Computed properties of Hf2ZrIr9 (P4/mmm)

The starting structure is a guess, made by putting other elements into another crystal's structure, and relaxing or resizing it with learned potentials.

Our DFT code relaxed the cell in r2SCAN, with our DFT code's soft PAW datasets, plane waves to 500 eV, Gaussian smearing of 0.1 eV. A copy was also relaxed with PBEsol (our DFT code), the hybrid HSE12+SOC (our DFT code) and the machine-learned potential PET-OMat-S.

Computing times, on virtual CPUs of a shared AMD EPYC server
Method | k-points | One run
r2SCAN (our DFT code) | 8×8×3 | 78 s on 2 CPUs
r2SCAN (VASP) | 8×8×3 | not given
PBEsol (our DFT code) | 8×8×3 | 50 s on 1 CPU
SCAN (VASP) | 8×8×3 | not given
MS-PBEl (VASP) | 8×8×3 | not given
HSE06 (our DFT code) | 8×8×3 | 64 s on 8 CPUs
HSE12+SOC (our DFT code) | 8×8×3 | 6 min on 16 CPUs
PET-OMat-S | n/a | under 1 s on 1 CPU
One run is the wall time to compute the 12-atom cell from scratch, at fixed geometry with those k-points, plus any analysis of its bands, orbitals and charges, which differs between methods.

HSE12+SOC tends to make a metal's bands too wide and its moments too large, so a GGA is often nearer to measurement. HSE12 is a refit of the screened hybrid HSE06, with more exact exchange. The density of states is a broadened average over interpolated bands, and can be 20% or more from the value at the Fermi level itself. The k-mesh alone can make changes of about 3% in the density of states, so its trend here is hardly resolved.

The crystal is tetragonal (P4/mmm). Its primitive cell in POSCAR format:
Hf2ZrIr9
1.0
3.9469 0 0
0 3.9469 0
0 0 11.8361
Zr Hf Ir
1 2 9
Direct
0 0 0
0 0 0.3338
0 0 0.6662
0.5 0.5 0
0 0.5 0.5
0.5 0 0.5
0.5 0.5 0.3335
0.5 0.5 0.6665
0 0.5 0.1676
0 0.5 0.8324
0.5 0 0.1676
0.5 0 0.8324

Property | Method and value
Formation energy (eV/atom) | r2SCAN gives −0.830, PBEsol gives −0.759, PET-OMat-S gives −0.787
Bulk modulus (GPa) | PBEsol gives 304, PET-OMat-S gives 268
Density of states within 0.4 eV of E_F (states/eV per atom) | r2SCAN gives 0.69, PBEsol gives 0.72, HSE12+SOC gives 0.46
Shear modulus (GPa) | PBEsol gives 165, PET-OMat-S gives 156

At 0 K, PBEsol finds no imaginary vibration at the zone centre.